Relaxed structures from a DFT study of a neutral O atom on N's site in clean GaN(10-10), strained by +3.0% in its plane

They can include metastable forms and reference structures, such as a clean host or a free molecule. Learned potentials proposed many of the starting structures, and made any amorphous part.

A slab (Ga80H16N79O, net moment 1 μB), relaxed in r2SCAN+rVV10 with the first 48 atoms held:
176
Lattice="13.0888 0 0 0 10.6586 0 0 0 25" pbc="T T F"
H 0 4.79 6
H 3.272 4.79 6
H 6.544 4.79 6
H 9.817 4.79 6
H 0 10.119 6
H 3.272 10.119 6
H 6.544 10.119 6
H 9.817 10.119 6
H 0 2.355 6.526
H 3.272 2.355 6.526
H 6.544 2.355 6.526
H 9.817 2.355 6.526
H 0 7.684 6.526
H 3.272 7.684 6.526
H 6.544 7.684 6.526
H 9.817 7.684 6.526
Ga 0 0 7.474
Ga 3.272 0 7.474
Ga 6.544 0 7.474
Ga 9.817 0 7.474
N 0 2.008 7.474
N 3.272 2.008 7.474
N 6.544 2.008 7.474
N 9.817 2.008 7.474
Ga 0 5.329 7.474
Ga 3.272 5.329 7.474
Ga 6.544 5.329 7.474
Ga 9.817 5.329 7.474
N 0 7.337 7.474
N 3.272 7.337 7.474
N 6.544 7.337 7.474
N 9.817 7.337 7.474
Ga 1.636 2.665 8.372
Ga 4.908 2.665 8.372
Ga 8.181 2.665 8.372
Ga 11.453 2.665 8.372
N 1.636 4.672 8.372
N 4.908 4.672 8.372
N 8.181 4.672 8.372
N 11.453 4.672 8.372
Ga 1.636 7.994 8.372
Ga 4.908 7.994 8.372
Ga 8.181 7.994 8.372
Ga 11.453 7.994 8.372
N 1.636 10.002 8.372
N 4.908 10.002 8.372
N 8.181 10.002 8.372
N 11.453 10.002 8.372
N 1.636 1.983 10.189
N 4.908 1.984 10.19
N 8.18 1.984 10.19
N 11.453 1.984 10.19
Ga 1.636 5.312 10.192
Ga 4.908 5.313 10.191
Ga 8.181 5.312 10.192
Ga 11.453 5.312 10.193
N 1.636 7.313 10.191
N 4.908 7.313 10.191
N 8.18 7.313 10.191
N 11.453 7.313 10.191
Ga 1.635 10.641 10.193
Ga 4.908 10.641 10.193
Ga 8.181 10.641 10.193
Ga 11.453 10.641 10.193
Ga 0 2.66 11.075
Ga 3.271 2.66 11.073
Ga 6.545 2.66 11.074
Ga 9.817 2.661 11.076
N 0.002 4.648 11.073
N 3.272 4.648 11.072
N 6.543 4.648 11.071
N 9.816 4.649 11.071
Ga 0 7.992 11.076
Ga 3.272 7.993 11.073
Ga 6.544 7.992 11.074
Ga 9.817 7.992 11.075
N 0 9.978 11.073
N 3.272 9.978 11.073
N 6.544 9.978 11.073
N 9.817 9.978 11.072
N 0.002 1.983 12.907
N 3.271 1.983 12.906
N 6.543 1.984 12.908
N 9.817 1.984 12.908
Ga 3.271 5.322 12.896
Ga 6.55 5.319 12.895
Ga 9.818 5.318 12.9
Ga 13.084 5.317 12.899
N 0.002 7.312 12.911
N 3.272 7.313 12.908
N 6.542 7.312 12.91
N 9.816 7.313 12.908
Ga 3.271 10.646 12.903
Ga 6.546 10.647 12.903
Ga 9.818 10.648 12.903
Ga 13.087 10.646 12.904
Ga 1.635 2.657 13.775
Ga 4.905 2.657 13.772
Ga 8.182 2.661 13.774
Ga 11.456 2.66 13.782
N 1.644 4.649 13.771
N 4.903 4.649 13.766
N 8.179 4.65 13.764
N 11.452 4.65 13.762
Ga 1.637 7.993 13.774
Ga 4.907 7.994 13.771
Ga 8.182 7.994 13.773
Ga 11.452 7.994 13.776
N 1.636 9.977 13.769
N 4.908 9.978 13.768
N 8.18 9.979 13.765
N 11.452 9.979 13.766
N 1.634 1.985 15.613
N 4.903 1.993 15.615
N 8.181 1.982 15.617
N 11.459 1.984 15.618
Ga 1.583 5.319 15.595
Ga 4.958 5.32 15.584
Ga 8.189 5.308 15.612
Ga 11.448 5.303 15.613
N 1.645 7.297 15.625
N 4.902 7.297 15.623
N 8.179 7.31 15.617
N 11.453 7.308 15.616
Ga 1.631 10.63 15.622
Ga 4.908 10.636 15.619
Ga 8.184 10.637 15.617
Ga 11.455 10.643 15.62
Ga 6.547 2.67 16.444
Ga 9.824 2.673 16.446
O 3.278 4.619 16.369
Ga 6.549 8.012 16.446
Ga 9.819 8.011 16.444
Ga 3.249 2.588 16.485
Ga 0.016 2.668 16.496
N -0.001 4.649 16.453
N 6.541 4.652 16.459
N 9.815 4.652 16.459
Ga 3.272 8.011 16.453
Ga 13.083 8.011 16.45
N -0.001 9.98 16.461
N 3.274 9.981 16.463
N 6.543 9.985 16.46
N 9.817 9.985 16.461
N 3.278 1.967 18.338
N 6.551 1.966 18.348
N 13.082 1.963 18.346
N 6.547 7.294 18.347
N 9.816 7.288 18.346
N 13.083 7.283 18.344
N 9.812 1.961 18.352
Ga 0.004 5.282 18.386
Ga 6.555 5.306 18.386
Ga 9.823 5.294 18.396
N 3.281 7.29 18.363
Ga 3.27 10.642 18.412
Ga 6.548 10.631 18.399
Ga 9.82 10.628 18.399
Ga 13.085 10.649 18.409
Ga 3.259 5.335 18.578
Ga 4.899 2.795 18.893
Ga 8.186 2.816 18.906
Ga 11.464 2.803 18.91
Ga 1.622 8.143 18.901
Ga 8.188 8.145 18.906
Ga 11.453 8.141 18.908
Ga 4.919 8.156 18.912
N 1.639 4.599 19.009
N 4.913 4.618 19.051
N 8.179 4.629 19.093
N 11.454 4.62 19.088
N 1.635 9.947 19.083
N 11.452 9.95 19.099
N 4.912 9.962 19.101
N 8.181 9.955 19.096
Ga 1.63 2.727 19.283

A slab (Ga80H16N79O, net moment 0.9 μB), relaxed in r2SCAN+rVV10 with the first 48 atoms held:
176
Lattice="13.0888 0 0 0 10.6586 0 0 0 25" pbc="T T F"
H 0 4.79 6
H 3.272 4.79 6
H 6.544 4.79 6
H 9.817 4.79 6
H 0 10.119 6
H 3.272 10.119 6
H 6.544 10.119 6
H 9.817 10.119 6
H 0 2.355 6.526
H 3.272 2.355 6.526
H 6.544 2.355 6.526
H 9.817 2.355 6.526
H 0 7.684 6.526
H 3.272 7.684 6.526
H 6.544 7.684 6.526
H 9.817 7.684 6.526
Ga 0 0 7.474
Ga 3.272 0 7.474
Ga 6.544 0 7.474
Ga 9.817 0 7.474
N 0 2.008 7.474
N 3.272 2.008 7.474
N 6.544 2.008 7.474
N 9.817 2.008 7.474
Ga 0 5.329 7.474
Ga 3.272 5.329 7.474
Ga 6.544 5.329 7.474
Ga 9.817 5.329 7.474
N 0 7.337 7.474
N 3.272 7.337 7.474
N 6.544 7.337 7.474
N 9.817 7.337 7.474
Ga 1.636 2.665 8.372
Ga 4.908 2.665 8.372
Ga 8.181 2.665 8.372
Ga 11.453 2.665 8.372
N 1.636 4.672 8.372
N 4.908 4.672 8.372
N 8.181 4.672 8.372
N 11.453 4.672 8.372
Ga 1.636 7.994 8.372
Ga 4.908 7.994 8.372
Ga 8.181 7.994 8.372
Ga 11.453 7.994 8.372
N 1.636 10.002 8.372
N 4.908 10.002 8.372
N 8.181 10.002 8.372
N 11.453 10.002 8.372
N 1.641 1.982 10.203
N 4.903 1.982 10.203
N 8.179 1.982 10.189
N 11.454 1.982 10.189
Ga 1.627 5.315 10.193
Ga 4.917 5.315 10.193
Ga 8.185 5.314 10.193
Ga 11.448 5.314 10.193
N 1.636 7.312 10.189
N 4.908 7.312 10.189
N 8.18 7.313 10.189
N 11.453 7.313 10.189
Ga 1.628 10.635 10.194
Ga 4.916 10.635 10.194
Ga 8.184 10.639 10.194
Ga 11.449 10.639 10.194
Ga 3.272 2.687 11.017
Ga 6.554 2.668 11.076
Ga 9.817 2.662 11.077
Ga 13.079 2.668 11.076
N -0.001 4.649 11.072
N 3.272 4.643 11.078
N 6.546 4.649 11.072
N 9.816 4.647 11.072
Ga 3.272 7.977 11.073
Ga 6.549 7.989 11.078
Ga 9.817 7.99 11.08
Ga 13.084 7.989 11.078
N 0 9.976 11.073
N 3.272 9.983 11.071
N 6.545 9.977 11.073
N 9.817 9.976 11.073
N 0.003 1.978 12.902
O 3.272 1.987 12.896
N 6.541 1.978 12.902
N 9.817 1.978 12.905
Ga 3.272 5.319 12.911
Ga 6.554 5.32 12.904
Ga 9.817 5.316 12.908
Ga 13.079 5.32 12.905
N -0.001 7.31 12.908
N 3.272 7.311 12.908
N 6.545 7.31 12.908
N 9.817 7.309 12.908
Ga 3.272 10.539 12.912
Ga 6.553 10.639 12.906
Ga 9.817 10.641 12.908
Ga 13.08 10.639 12.906
Ga 1.562 2.689 13.819
Ga 4.982 2.69 13.819
Ga 8.192 2.66 13.787
Ga 11.441 2.66 13.787
N 1.639 4.642 13.763
N 4.906 4.643 13.763
N 8.18 4.645 13.767
N 11.453 4.645 13.766
Ga 1.629 7.975 13.787
Ga 4.916 7.976 13.787
Ga 8.184 7.987 13.786
Ga 11.449 7.987 13.786
N 1.634 9.982 13.769
N 4.91 9.982 13.769
N 8.18 9.975 13.768
N 11.453 9.975 13.768
N 1.646 1.973 15.61
N 4.899 1.973 15.609
N 8.18 1.974 15.619
N 11.454 1.974 15.619
Ga 1.636 5.305 15.637
Ga 4.909 5.306 15.636
Ga 8.182 5.302 15.628
Ga 11.451 5.301 15.628
N 1.636 7.304 15.622
N 4.909 7.304 15.622
N 8.181 7.303 15.621
N 11.453 7.303 15.621
Ga 1.636 10.625 15.636
Ga 4.908 10.626 15.636
Ga 8.182 10.629 15.628
Ga 11.451 10.629 15.628
Ga 3.272 2.677 16.466
Ga 6.551 2.669 16.467
Ga 9.817 2.669 16.461
Ga 13.083 2.669 16.468
N 0.001 4.644 16.461
N 3.273 4.648 16.463
N 6.543 4.644 16.462
N 9.816 4.645 16.464
Ga 3.272 7.997 16.462
Ga 6.548 7.998 16.461
Ga 9.817 7.998 16.46
Ga 13.085 7.998 16.46
N 0.001 9.976 16.464
N 3.272 9.975 16.465
N 6.544 9.976 16.464
N 9.817 9.975 16.465
N 0.002 1.945 18.355
N 3.272 1.947 18.352
N 6.542 1.946 18.354
N 9.817 1.945 18.356
Ga -0.001 5.284 18.408
Ga 3.272 5.285 18.412
Ga 6.545 5.284 18.409
Ga 9.816 5.283 18.406
N 0 7.276 18.357
N 3.272 7.276 18.357
N 6.545 7.276 18.357
N 9.817 7.275 18.357
Ga -0.001 10.611 18.409
Ga 3.272 10.612 18.411
Ga 6.545 10.612 18.409
Ga 9.816 10.612 18.407
Ga 1.636 2.791 18.942
Ga 4.908 2.795 18.938
Ga 8.181 2.793 18.938
Ga 11.452 2.793 18.937
Ga 1.635 8.123 18.936
Ga 4.909 8.123 18.936
Ga 8.181 8.123 18.936
Ga 11.451 8.123 18.933
N 1.636 4.608 19.097
N 4.909 4.61 19.103
N 8.18 4.609 19.102
N 11.453 4.609 19.101
N 1.636 9.939 19.104
N 4.908 9.94 19.104
N 8.181 9.939 19.105
N 11.453 9.939 19.104
